Relaxed structures from a DFT study of these cases:
- the reaction Hf(acac)2* + F* + Hacac(g) → Hf(acac)3* + HF(g) at a top Hf atom (originally bonded to already come out onto the surface, 6.3 Å from its site, and has 6 F) on fluorinated monoclinic HfO2(-111), with 18.3 F per nm²
- the reaction Hf(acac)3* + F* → Hf vacancy + HfF(acac)3(g) at a top Hf atom (originally bonded to already come out onto the surface, 6.3 Å from its site, and has 6 F) on fluorinated monoclinic HfO2(-111), with 18.3 F per nm²
- the reaction Hf* + 4 F* → Hf vacancy + HfF4(g) at a top Hf atom (originally bonded to already come out onto the surface, 6.3 Å from its site, and has 6 F) on fluorinated monoclinic HfO2(-111), with 18.3 F per nm²
- the reaction Hf* + 4 F* + 3 Hacac(g) → Hf vacancy + HfF(acac)3(g) + 3 HF(g) at a top Hf atom (originally bonded to already come out onto the surface, 6.3 Å from its site, and has 6 F) on fluorinated monoclinic HfO2(-111), with 18.3 F per nm²
- the reaction Hf(acac)2* + F* + Sn(acac)2(g) → Hf(acac)3* + SnF(acac)(g) at a top Hf atom (originally bonded to already come out onto the surface, 6.3 Å from its site, and has 6 F) on fluorinated monoclinic HfO2(-111), with 18.3 F per nm²
- the reaction Hf* + 4 F* + 3 Sn(acac)2(g) → Hf vacancy + HfF(acac)3(g) + 3 SnF(acac)(g) at a top Hf atom (originally bonded to already come out onto the surface, 6.3 Å from its site, and has 6 F) on fluorinated monoclinic HfO2(-111), with 18.3 F per nm²
- a top Hf atom (originally bonded to already come out onto the surface, 6.3 Å from its site, and has 6 F) carrying 2 acac (the surface has 2 F fewer) on fluorinated monoclinic HfO2(-111), with 18.3 F per nm²
- a top Hf atom (originally bonded to already come out onto the surface, 6.3 Å from its site, and has 6 F) carrying 3 acac (the surface has 3 F fewer) on fluorinated monoclinic HfO2(-111), with 18.3 F per nm²

They can include metastable forms and reference structures, such as a clean host or a free molecule. Learned potentials proposed many of the starting structures, and made any amorphous part.

A slab (C15F45H21Hf36O54), relaxed in r2SCAN+rVV10 with the first 48 atoms held:
171
Lattice="11.8704 0 0 -4.9449 11.0328 0 0 0 30" pbc="T T F"
F 9.338 1.95 6.002
F 3.736 5.632 6
F -1.868 9.308 6
F 6.496 1.331 6.55
F 0.893 5.012 6.549
F 7.156 8.689 6.55
F 2.478 2.904 6.79
F 8.741 6.584 6.793
F 3.136 10.257 6.793
F -0.059 2.375 6.91
F 6.208 6.051 6.912
F 0.603 9.726 6.913
F 7.902 3.656 7.112
F 2.297 7.333 7.113
F -3.308 11.009 7.113
F 10.588 0.273 7.436
F 4.982 3.952 7.436
F -0.624 7.63 7.437
O 4.238 0.622 7.831
Hf 9.644 2.478 7.787
O -1.368 4.301 7.831
Hf 4.039 6.155 7.787
O 4.898 7.978 7.832
Hf -1.566 9.832 7.787
Hf 6.326 0.195 8.047
Hf 0.721 3.875 8.045
Hf 6.986 7.552 8.046
Hf 3.796 2.488 8.232
Hf -1.809 6.166 8.234
Hf 4.457 9.844 8.233
F 8.348 0.873 8.5
F 2.743 4.551 8.499
F -2.862 8.229 8.502
Hf 0.484 0.349 8.714
Hf 6.749 4.027 8.713
Hf 1.143 7.705 8.713
F 1.806 2.053 8.871
O 5.873 2.157 8.941
F 8.072 5.729 8.873
O 0.267 5.835 8.941
F 2.467 9.407 8.875
O 6.533 9.512 8.942
O -0.677 2.062 9.205
O 5.588 5.74 9.205
O -0.017 9.419 9.206
O 8.494 3.226 9.455
O 2.889 6.904 9.455
O -2.716 10.583 9.456
O 3.8 2.938 10.177
O -1.805 6.532 10.183
O 4.482 10.273 10.161
O 6.567 0.219 10.47
O 0.991 3.848 10.505
O 7.285 7.566 10.49
O 0.228 0.236 10.799
O 6.468 3.954 10.808
O 0.864 7.606 10.812
Hf 5.455 1.995 11.109
Hf -0.069 5.622 11.095
Hf 6.154 9.329 11.113
O 4.171 0.418 11.241
O 4.867 7.776 11.203
Hf -0.33 2.238 11.326
Hf 5.985 6.005 11.309
Hf 0.352 9.679 11.291
O -1.346 4.053 11.435
O 9.573 1.706 11.472
Hf 8.517 3.53 11.492
Hf 2.929 7.141 11.494
Hf -2.69 10.829 11.517
O 4.061 5.356 11.587
O -1.586 9.042 11.564
Hf 8.338 0.139 11.656
Hf -2.858 7.445 11.725
Hf 2.751 3.789 11.766
O 2.406 9.23 11.934
O 8.011 5.552 12.03
O 1.733 1.891 12.053
O 7.214 1.963 12.284
O 1.677 5.587 12.315
O -3.968 9.259 12.381
O -1.129 6.531 12.609
O 5.116 10.245 12.629
O 4.365 2.75 12.69
O 0.474 10.132 13.344
O -0.434 1.54 13.373
O 6.071 6.455 13.359
O 3.369 7.511 13.524
O 8.691 3.702 13.567
O -2.404 10.976 13.664
O 8.022 0.084 13.766
F 6.179 3.927 13.893
O -3.163 7.231 13.877
O 2.309 3.609 13.96
F 0.904 7.488 13.972
Hf 2.243 9.22 14.01
Hf 1.401 1.697 14.145
Hf 7.707 5.402 14.223
F 0.028 4.955 14.289
Hf 7.74 2.159 14.412
Hf 10.209 0.014 14.511
F 6.315 8.781 14.489
Hf -1.109 6.763 14.565
Hf -3.404 9.173 14.625
Hf 4.337 3.373 14.688
F 5.743 1.489 14.768
O 4.012 5.327 14.777
Hf 1.937 5.638 14.8
O -1.345 8.724 14.819
Hf 4.882 7.183 14.896
F -4.533 10.947 14.973
F 4.008 9.325 15.127
Hf -0.632 10.654 15.075
O 9.347 1.548 15.29
F 3.316 1.636 15.273
F -2.454 5.55 15.517
F 1.188 9.642 15.687
F 7.569 3.65 15.793
F 6.499 6.052 15.756
F 2.815 7.216 15.875
O 0.658 2.367 15.953
F 0.266 6.537 16.067
F -2.458 10.401 16.068
F 8.066 8.29 16.297
F 2.029 4.614 16.407
F 4.931 3.331 16.514
F 5.617 10.479 16.525
F 5.206 7.998 16.757
F 4.704 0.165 16.887
C 0.41 1.959 17.151
H 10.161 2.13 17.157
H 2.375 1.226 17.48
H -0.824 3.527 17.735
H 6.348 1.027 17.785
C 1.351 1.166 17.821
H 7.65 2.215 17.793
C -0.855 2.432 17.766
H 8.041 6.099 18.011
O 3.693 10.824 18.223
H 1.755 6.489 18.323
C 7.071 1.535 18.427
Hf 5.246 9.445 18.356
C 1.046 0.071 18.618
H -2.925 9.234 18.648
H 7.212 4.706 18.742
H 10.908 2.088 18.791
H 4.88 4.965 18.872
C 7.449 5.76 18.865
C 4.954 6.043 18.913
C 6.227 6.612 18.941
C 3.764 6.785 18.935
O 3.722 8.06 18.856
H -1.822 10.609 18.893
O 6.765 10.725 18.874
C 7.992 0.542 19.041
H 2.527 5.021 18.97
O 6.442 7.878 19.032
C 2.445 6.101 19.072
C -2.81 10.215 19.118
H 6.533 2.119 19.171
H 8.058 5.911 19.76
H 2.033 6.347 20.055
H -2.935 10.069 20.193
C 8.149 0.458 20.422
O 4.882 9.831 20.413
H 7.551 1.107 21.045
C 4.098 10.61 21.04
C 4.189 10.549 22.534
H 5.207 10.8 22.839
H 4.005 9.523 22.858
H 8.43 0.186 23.022

A slab (C15F45H21Hf36O54), relaxed in r2SCAN+rVV10 with the first 48 atoms held:
171
Lattice="11.8704 0 0 -4.9449 11.0328 0 0 0 30" pbc="T T F"
F 9.338 1.95 6.002
F 3.736 5.632 6
F -1.868 9.308 6
F 6.496 1.331 6.55
F 0.893 5.012 6.549
F 7.156 8.689 6.55
F 2.478 2.904 6.79
F 8.741 6.584 6.793
F 3.136 10.257 6.793
F -0.059 2.375 6.91
F 6.208 6.051 6.912
F 0.603 9.726 6.913
F 7.902 3.656 7.112
F 2.297 7.333 7.113
F -3.308 11.009 7.113
F 10.588 0.273 7.436
F 4.982 3.952 7.436
F -0.624 7.63 7.437
O 4.238 0.622 7.831
Hf 9.644 2.478 7.787
O -1.368 4.301 7.831
Hf 4.039 6.155 7.787
O 4.898 7.978 7.832
Hf -1.566 9.832 7.787
Hf 6.326 0.195 8.047
Hf 0.721 3.875 8.045
Hf 6.986 7.552 8.046
Hf 3.796 2.488 8.232
Hf -1.809 6.166 8.234
Hf 4.457 9.844 8.233
F 8.348 0.873 8.5
F 2.743 4.551 8.499
F -2.862 8.229 8.502
Hf 0.484 0.349 8.714
Hf 6.749 4.027 8.713
Hf 1.143 7.705 8.713
F 1.806 2.053 8.871
O 5.873 2.157 8.941
F 8.072 5.729 8.873
O 0.267 5.835 8.941
F 2.467 9.407 8.875
O 6.533 9.512 8.942
O -0.677 2.062 9.205
O 5.588 5.74 9.205
O -0.017 9.419 9.206
O 8.494 3.226 9.455
O 2.889 6.904 9.455
O -2.716 10.583 9.456
O 3.804 2.937 10.171
O -1.808 6.531 10.188
O 4.481 10.267 10.167
O 6.575 0.208 10.477
O 0.987 3.859 10.505
O 7.286 7.568 10.504
O 0.229 0.236 10.799
O 6.468 3.952 10.809
O 0.868 7.61 10.815
Hf 5.464 1.989 11.107
Hf -0.091 5.633 11.114
Hf 6.158 9.33 11.118
O 4.172 0.418 11.236
O 4.861 7.781 11.213
Hf -0.332 2.238 11.324
Hf 5.989 6.009 11.309
Hf 0.353 9.679 11.292
O -1.349 4.048 11.446
O 9.573 1.698 11.468
Hf 8.515 3.519 11.494
Hf 2.931 7.143 11.481
Hf -2.691 10.838 11.515
O 4.056 5.358 11.589
O -1.587 9.052 11.558
Hf 8.346 0.128 11.675
Hf 2.752 3.783 11.747
Hf -2.836 7.444 11.749
O 1.724 1.909 12.049
O 8.011 5.546 12.03
O 2.419 9.213 11.957
O 7.22 1.947 12.288
O 1.664 5.593 12.334
O -3.964 9.271 12.386
O -1.117 6.535 12.636
O 5.126 10.241 12.644
O 4.364 2.738 12.67
O 6.068 6.492 13.345
O 0.488 10.136 13.336
O -0.433 1.522 13.372
O 3.301 7.425 13.547
O 8.696 3.688 13.569
O -2.437 11.014 13.66
O 8.027 0.063 13.793
F 6.183 3.946 13.841
O 2.343 3.638 13.946
O -3.183 7.245 13.883
Hf 2.232 9.208 14.026
Hf 1.388 1.729 14.148
F 0.874 7.487 14.143
Hf 7.706 5.403 14.196
Hf 7.76 2.149 14.422
F 0.059 5.093 14.468
F 6.328 8.811 14.519
Hf 5.27 11.019 14.548
Hf 2.047 5.699 14.645
Hf -3.4 9.22 14.602
F 5.738 1.512 14.727
Hf 4.368 3.365 14.672
Hf -1.168 6.803 14.661
O -1.372 8.795 14.724
O 4.078 5.322 14.799
Hf 4.909 7.186 14.911
F 4.041 9.266 15.087
Hf -0.634 10.694 15.064
F -4.543 10.987 15.064
F 3.31 1.653 15.249
O 9.367 1.536 15.3
F 9.346 5.506 15.503
F 6.52 6.049 15.733
F 1.18 9.69 15.68
F 7.505 3.596 15.794
O 0.671 2.477 15.915
F 2.827 7.244 15.874
F -2.433 10.426 16.079
F 8.12 8.297 16.263
F 1.903 4.863 16.359
F -0.242 6.845 16.377
F 4.867 3.326 16.521
F 5.51 10.441 16.611
F 4.737 0.263 16.849
F 5.251 7.902 16.797
C 0.419 2.078 17.118
H 10.176 2.344 17.096
H 2.389 1.372 17.462
C -0.838 2.57 17.731
C 1.362 1.3 17.796
H -0.745 3.663 17.759
H -2.622 6.962 17.923
H 1.258 8.227 17.86
H 0.695 9.873 18.07
O 3.412 9.632 18.243
H 3.248 5.303 18.298
H 8.812 5.311 18.438
Hf 5.476 9.278 18.432
C 1.076 0.216 18.62
C 1.148 9.028 18.593
H -0.976 2.182 18.736
H 6.504 4.834 18.74
C 8.73 6.369 18.677
H -2.708 9.486 18.665
C 6.276 5.884 18.847
C 7.307 6.807 18.772
O 7.114 8.083 18.817
O 6.806 10.826 18.839
C 4.949 6.266 19.09
C 2.484 9.419 19.105
H -1.786 10.955 19.056
C 3.872 5.239 19.196
O 4.586 7.481 19.221
C -2.74 10.448 19.181
H 4.265 4.227 19.263
H 0.489 8.71 19.398
H -2.646 6.558 19.635
H 3.228 5.465 20.048
H -2.939 10.237 20.234
O 5.014 9.861 20.378
C 2.685 9.556 20.484
H 1.828 9.461 21.135
C 3.924 9.813 21.052
C 4.073 10.035 22.522
H 4.592 10.981 22.69
H 4.706 9.248 22.939
H 3.116 10.044 23.038

A slab (C15F45H21Hf36O54), relaxed in r2SCAN+rVV10 with the first 48 atoms held:
171
Lattice="11.8704 0 0 -4.9449 11.0328 0 0 0 30" pbc="T T F"
F 9.338 1.95 6.002
F 3.736 5.632 6
F -1.868 9.308 6
F 6.496 1.331 6.55
F 0.893 5.012 6.549
F 7.156 8.689 6.55
F 2.478 2.904 6.79
F 8.741 6.584 6.793
F 3.136 10.257 6.793
F -0.059 2.375 6.91
F 6.208 6.051 6.912
F 0.603 9.726 6.913
F 7.902 3.656 7.112
F 2.297 7.333 7.113
F -3.308 11.009 7.113
F 10.588 0.273 7.436
F 4.982 3.952 7.436
F -0.624 7.63 7.437
O 4.238 0.622 7.831
Hf 9.644 2.478 7.787
O -1.368 4.301 7.831
Hf 4.039 6.155 7.787
O 4.898 7.978 7.832
Hf -1.566 9.832 7.787
Hf 6.326 0.195 8.047
Hf 0.721 3.875 8.045
Hf 6.986 7.552 8.046
Hf 3.796 2.488 8.232
Hf -1.809 6.166 8.234
Hf 4.457 9.844 8.233
F 8.348 0.873 8.5
F 2.743 4.551 8.499
F -2.862 8.229 8.502
Hf 0.484 0.349 8.714
Hf 6.749 4.027 8.713
Hf 1.143 7.705 8.713
F 1.806 2.053 8.871
O 5.873 2.157 8.941
F 8.072 5.729 8.873
O 0.267 5.835 8.941
F 2.467 9.407 8.875
O 6.533 9.512 8.942
O -0.677 2.062 9.205
O 5.588 5.74 9.205
O -0.017 9.419 9.206
O 8.494 3.226 9.455
O 2.889 6.904 9.455
O -2.716 10.583 9.456
O 3.8 2.938 10.177
O -1.805 6.532 10.184
O 4.482 10.273 10.161
O 6.567 0.219 10.47
O 0.991 3.848 10.506
O 7.285 7.566 10.49
O 0.228 0.236 10.799
O 6.468 3.955 10.808
O 0.864 7.606 10.813
Hf 5.455 1.995 11.109
Hf -0.069 5.622 11.095
Hf 6.154 9.329 11.113
O 4.171 0.418 11.241
O 4.867 7.776 11.204
Hf -0.33 2.238 11.326
Hf 5.985 6.004 11.308
Hf 0.352 9.679 11.292
O -1.346 4.053 11.434
O 9.573 1.706 11.473
Hf 8.516 3.53 11.491
Hf 2.929 7.141 11.493
Hf -2.69 10.829 11.516
O 4.06 5.356 11.587
O -1.585 9.042 11.564
Hf 8.337 0.139 11.657
Hf -2.858 7.445 11.725
Hf 2.751 3.789 11.766
O 2.407 9.23 11.934
O 8.01 5.552 12.03
O 1.733 1.891 12.054
O 7.214 1.963 12.284
O 1.677 5.587 12.317
O -3.968 9.26 12.38
O -1.13 6.53 12.609
O 5.117 10.245 12.628
O 4.367 2.75 12.69
O 0.475 10.133 13.344
O -0.433 1.539 13.374
O 6.071 6.457 13.359
O 3.366 7.506 13.525
O 8.691 3.703 13.568
O -2.404 10.976 13.664
O 8.021 0.084 13.765
F 6.179 3.929 13.894
O -3.164 7.231 13.877
O 2.311 3.61 13.959
F 0.902 7.489 13.969
Hf 2.243 9.22 14.01
Hf 1.403 1.698 14.146
Hf 7.707 5.404 14.222
F 0.03 4.956 14.29
Hf 7.741 2.159 14.414
Hf 10.212 0.016 14.508
F 6.317 8.783 14.488
Hf -1.109 6.762 14.565
Hf -3.403 9.174 14.625
Hf 4.338 3.374 14.689
F 5.744 1.489 14.768
O 4.014 5.328 14.778
Hf 1.941 5.643 14.793
O -1.344 8.724 14.818
Hf 4.884 7.184 14.897
F -4.53 10.948 14.975
F 4.01 9.325 15.123
Hf -0.63 10.654 15.076
O 9.349 1.549 15.288
F 3.318 1.636 15.273
F -2.455 5.549 15.516
F 1.188 9.641 15.687
F 7.567 3.647 15.796
F 6.5 6.053 15.757
F 2.815 7.219 15.875
O 0.659 2.365 15.957
F 0.267 6.542 16.066
F -2.455 10.401 16.068
F 8.065 8.294 16.298
F 2.03 4.619 16.401
F 4.93 3.331 16.516
F 5.617 10.481 16.522
F 5.209 8.004 16.755
F 4.706 0.165 16.887
C 0.414 1.952 17.153
H 10.162 2.061 17.187
H 2.383 1.227 17.48
H -0.861 3.505 17.696
H 6.363 1.043 17.75
C 1.36 1.161 17.821
H 7.651 2.245 17.825
C -0.855 2.412 17.77
H 7.988 6.081 18.051
O 3.706 10.85 18.216
H 1.692 6.554 18.262
C 7.064 1.541 18.424
Hf 5.241 9.452 18.353
C 1.06 0.061 18.612
H -2.908 9.226 18.637
H 7.086 4.678 18.671
H -0.939 2.101 18.807
H 4.765 4.983 18.84
O 3.68 8.103 18.834
C 7.35 5.715 18.86
C 4.864 6.058 18.891
C 6.149 6.597 18.935
C 3.692 6.827 18.911
H -1.806 10.602 18.881
O 6.78 10.709 18.867
C 7.98 0.543 19.036
H 2.414 5.093 18.975
C 2.356 6.176 19.041
O 6.393 7.857 19.045
C -2.793 10.206 19.108
H 6.498 2.099 19.167
H 7.924 5.797 19.787
H 1.925 6.466 20.004
H -2.916 10.058 20.184
C 8.114 0.437 20.419
O 4.881 9.844 20.408
H 7.498 1.067 21.043
C 4.075 10.6 21.036
C 4.155 10.526 22.529
H 3.959 9.499 22.843
H 5.172 10.766 22.844
H 8.397 0.164 23.017

A slab (C15F45H21Hf36O54), relaxed in r2SCAN+rVV10 with the first 48 atoms held:
171
Lattice="11.8704 0 0 -4.9449 11.0328 0 0 0 30" pbc="T T F"
F 9.338 1.95 6.002
F 3.736 5.632 6
F -1.868 9.308 6
F 6.496 1.331 6.55
F 0.893 5.012 6.549
F 7.156 8.689 6.55
F 2.478 2.904 6.79
F 8.741 6.584 6.793
F 3.136 10.257 6.793
F -0.059 2.375 6.91
F 6.208 6.051 6.912
F 0.603 9.726 6.913
F 7.902 3.656 7.112
F 2.297 7.333 7.113
F -3.308 11.009 7.113
F 10.588 0.273 7.436
F 4.982 3.952 7.436
F -0.624 7.63 7.437
O 4.238 0.622 7.831
Hf 9.644 2.478 7.787
O -1.368 4.301 7.831
Hf 4.039 6.155 7.787
O 4.898 7.978 7.832
Hf -1.566 9.832 7.787
Hf 6.326 0.195 8.047
Hf 0.721 3.875 8.045
Hf 6.986 7.552 8.046
Hf 3.796 2.488 8.232
Hf -1.809 6.166 8.234
Hf 4.457 9.844 8.233
F 8.348 0.873 8.5
F 2.743 4.551 8.499
F -2.862 8.229 8.502
Hf 0.484 0.349 8.714
Hf 6.749 4.027 8.713
Hf 1.143 7.705 8.713
F 1.806 2.053 8.871
O 5.873 2.157 8.941
F 8.072 5.729 8.873
O 0.267 5.835 8.941
F 2.467 9.407 8.875
O 6.533 9.512 8.942
O -0.677 2.062 9.205
O 5.588 5.74 9.205
O -0.017 9.419 9.206
O 8.494 3.226 9.455
O 2.889 6.904 9.455
O -2.716 10.583 9.456
O 3.791 2.929 10.171
O -1.799 6.541 10.176
O 4.477 10.263 10.167
O 6.558 0.202 10.47
O 0.98 3.858 10.481
O 7.285 7.564 10.489
O 0.223 0.232 10.796
O 6.464 3.946 10.816
O 0.874 7.618 10.814
Hf 5.444 1.991 11.105
Hf -0.078 5.626 11.082
Hf 6.162 9.322 11.103
O 4.879 7.776 11.215
O 4.168 0.421 11.288
Hf -0.341 2.237 11.302
Hf 5.993 5.994 11.321
Hf 0.36 9.671 11.328
O -1.346 4.044 11.438
O 9.564 1.684 11.464
Hf 8.512 3.51 11.501
Hf 2.939 7.162 11.492
Hf -2.698 10.835 11.528
O 4.054 5.367 11.576
O -1.588 9.051 11.581
Hf 8.32 0.12 11.66
Hf 2.738 3.804 11.741
Hf -2.86 7.445 11.722
O 1.697 1.913 12.049
O 8.049 5.533 12.008
O 2.434 9.228 11.986
O 7.179 1.926 12.287
O 1.676 5.601 12.308
O -3.981 9.264 12.384
O -1.136 6.528 12.584
O 5.123 10.232 12.641
O 4.348 2.819 12.668
O -0.465 1.478 13.365
O 6.112 6.391 13.355
O 0.532 10.131 13.367
O 3.388 7.474 13.535
O 8.672 3.623 13.554
O -2.452 10.99 13.68
O 8.083 0.099 13.799
F 0.883 7.54 13.844
O 2.311 3.641 13.93
O -3.158 7.243 13.86
F 6.179 3.867 13.993
Hf 2.288 9.194 14.103
Hf 1.372 1.728 14.161
Hf 7.768 5.363 14.213
F 0.054 5.012 14.284
Hf 10.249 0.066 14.449
Hf 7.626 2.105 14.427
F 5.516 1.499 14.525
Hf -1.11 6.81 14.534
F 6.331 8.776 14.565
Hf -3.39 9.188 14.629
Hf 4.275 3.373 14.667
Hf 1.957 5.754 14.673
O 4.015 5.33 14.835
O -1.351 8.771 14.786
Hf 4.943 7.154 14.938
Hf -0.624 10.69 15.081
F -4.596 10.918 15.109
F 4.122 9.381 15.229
F 3.225 1.673 15.291
O 9.392 1.601 15.357
F -2.388 5.541 15.469
F 6.615 6.033 15.726
F 2.62 7.45 15.728
F 1.143 9.628 15.71
F 0.628 2.383 15.805
F 7.689 3.691 15.777
F 0.256 6.688 16.006
F -2.451 10.446 16.095
F 7.155 1.194 16.224
F 1.983 4.804 16.341
F 8.158 8.247 16.279
O 4.833 3.207 16.677
F 4.93 7.379 16.841
F 4.724 0.241 16.862
O 10.402 0.083 17.105
H 2.296 3.027 17.34
Hf 8.834 1.487 17.447
H 0.231 4.853 17.489
H -3.99 10.463 17.53
O 10.113 3.099 17.669
H 2.936 1.465 17.853
C 4.396 2.959 17.856
C 2.971 2.544 18.039
H -1.258 5.619 17.993
H 2.197 8.066 17.965
C 5.805 10.22 18.007
O 2.996 10.695 18.045
O 7.392 2.675 18.316
C -0.466 4.943 18.322
C 7.246 10.152 18.351
C 3.491 9.619 18.509
C -1.054 3.612 18.601
H 7.539 9.163 18.698
C 4.877 9.434 18.65
C 2.529 8.55 18.89
C 5.17 3.033 19.03
H 2.638 2.72 19.06
C 6.54 2.914 19.231
H 0.051 5.361 19.183
H 5.234 8.578 19.203
H -4.466 10.871 19.167
H 1.65 8.985 19.366
O 9.507 1.22 19.464
H 2.99 7.791 19.52
C -0.84 2.978 19.832
H 4.586 3.056 19.94
C 10.361 1.816 20.201
H -0.181 3.45 20.546
C 7.074 2.983 20.634
H 7.946 3.64 20.649
H 7.419 1.988 20.927
H 6.332 3.335 21.347
H 10.778 0.138 21.429
C 10.575 1.204 21.552
H 9.651 1.284 22.131
H -0.486 1.679 22.103

A slab (C15F45H21Hf36O54), relaxed in r2SCAN+rVV10 with the first 48 atoms held:
171
Lattice="11.8704 0 0 -4.9449 11.0328 0 0 0 30" pbc="T T F"
F 9.338 1.95 6.002
F 3.736 5.632 6
F -1.868 9.308 6
F 6.496 1.331 6.55
F 0.893 5.012 6.549
F 7.156 8.689 6.55
F 2.478 2.904 6.79
F 8.741 6.584 6.793
F 3.136 10.257 6.793
F -0.059 2.375 6.91
F 6.208 6.051 6.912
F 0.603 9.726 6.913
F 7.902 3.656 7.112
F 2.297 7.333 7.113
F -3.308 11.009 7.113
F 10.588 0.273 7.436
F 4.982 3.952 7.436
F -0.624 7.63 7.437
O 4.238 0.622 7.831
Hf 9.644 2.478 7.787
O -1.368 4.301 7.831
Hf 4.039 6.155 7.787
O 4.898 7.978 7.832
Hf -1.566 9.832 7.787
Hf 6.326 0.195 8.047
Hf 0.721 3.875 8.045
Hf 6.986 7.552 8.046
Hf 3.796 2.488 8.232
Hf -1.809 6.166 8.234
Hf 4.457 9.844 8.233
F 8.348 0.873 8.5
F 2.743 4.551 8.499
F -2.862 8.229 8.502
Hf 0.484 0.349 8.714
Hf 6.749 4.027 8.713
Hf 1.143 7.705 8.713
F 1.806 2.053 8.871
O 5.873 2.157 8.941
F 8.072 5.729 8.873
O 0.267 5.835 8.941
F 2.467 9.407 8.875
O 6.533 9.512 8.942
O -0.677 2.062 9.205
O 5.588 5.74 9.205
O -0.017 9.419 9.206
O 8.494 3.226 9.455
O 2.889 6.904 9.455
O -2.716 10.583 9.456
O 3.803 2.905 10.184
O -1.796 6.578 10.168
O 4.476 10.296 10.17
O 6.611 0.19 10.502
O 1.005 3.873 10.507
O 7.256 7.558 10.484
O 0.21 0.265 10.807
O 6.479 3.941 10.816
O 0.88 7.619 10.819
Hf 5.487 1.983 11.116
Hf -0.112 5.653 11.097
Hf 6.155 9.336 11.103
O 4.204 0.42 11.244
O 4.858 7.777 11.223
Hf -0.269 2.307 11.252
O -1.385 4.085 11.289
Hf 5.965 5.995 11.297
Hf 0.372 9.682 11.319
Hf 8.538 3.5 11.521
Hf 2.935 7.16 11.476
Hf -2.675 10.85 11.512
O 9.662 1.693 11.616
O 4.021 5.361 11.555
O -1.568 9.045 11.555
Hf 8.378 0.106 11.738
Hf -2.857 7.48 11.715
Hf 2.79 3.748 11.784
O 1.748 1.843 12.044
O 7.997 5.549 12.004
O 2.441 9.207 12.029
O 7.24 1.902 12.301
O 1.641 5.595 12.321
O -3.97 9.275 12.313
O -1.187 6.523 12.622
O 4.488 2.843 12.696
O 5.087 10.153 12.651
F -0.187 2.621 13.325
O 5.952 6.333 13.368
O 0.477 10.056 13.37
O 8.697 3.688 13.608
O 3.263 7.324 13.581
O -2.274 10.975 13.595
O -3.223 7.331 13.834
O 8.048 0.021 13.948
O 2.403 3.677 13.917
F 0.739 7.504 14.014
Hf 7.657 5.404 14.104
Hf 2.156 9.124 14.116
Hf 1.457 1.665 14.232
O 0.189 0.076 14.257
Hf 7.689 2.118 14.45
F -0.014 5.171 14.427
Hf 2.008 5.68 14.448
Hf -3.516 9.363 14.538
O 6.439 3.792 14.555
Hf -1.27 6.869 14.608
F 6.23 8.733 14.572
Hf 5.198 10.752 14.644
F 5.666 1.344 14.681
F 9.757 1.678 14.785
Hf 4.493 3.386 14.778
O -1.459 8.833 14.91
O 3.981 5.306 15.04
Hf 4.872 7.084 15.051
Hf -0.688 10.699 15.088
F 3.335 1.697 15.207
F 3.964 9.103 15.25
F 9.288 5.532 15.463
F 1.152 9.732 15.744
F 6.644 6.19 15.753
F 2.398 7.291 15.774
F 0.752 2.33 15.872
F -2.783 10.767 15.918
F -3.777 8.438 16.215
F 1.541 4.931 16.296
F 7.717 1.95 16.362
F -0.261 6.755 16.408
F 5.502 10.634 16.552
F 4.717 3.214 16.681
F 4.479 0.078 16.947
O 4.835 7.409 17.058
H 8.193 5.355 17.752
H 2.882 9.792 18.031
H -0.118 0.695 18.135
H 7.92 3.628 18.12
Hf 0.792 5.806 18.053
H 7.398 7.885 18.054
H 1.538 1.349 18.224
H 9.837 2.185 18.246
C 5.399 7.19 18.2
C 10.5 3.036 18.319
C -1.919 4.308 18.34
O 2.872 5.734 18.283
O 1.061 7.855 18.315
H 6.22 9.132 18.316
H 1.278 10.445 18.29
C 8.475 4.522 18.397
O -1.197 5.382 18.357
C 0.009 2.808 18.463
O 0.868 3.75 18.528
C 0.529 1.419 18.627
C 6.488 8.116 18.61
C 2.096 9.915 18.784
C 3.868 5.372 18.977
C 5.044 6.137 19.033
H 3.822 3.287 19.065
C 1.642 8.563 19.206
H 8.207 4.807 19.419
H 2.486 10.498 19.616
H 0.568 1.184 19.696
H 6.684 8.056 19.678
C 3.76 4.117 19.778
H 5.72 5.926 19.851
O 0.866 5.968 20.161
H 2.786 4.048 20.262
H 4.57 4.02 20.498
C 1.836 8.095 20.511
C 1.394 6.843 20.933
H 2.295 8.753 21.234
H 2.13 5.542 22.439
C 1.509 6.438 22.369
H 0.52 6.166 22.743
H 1.933 7.224 22.99
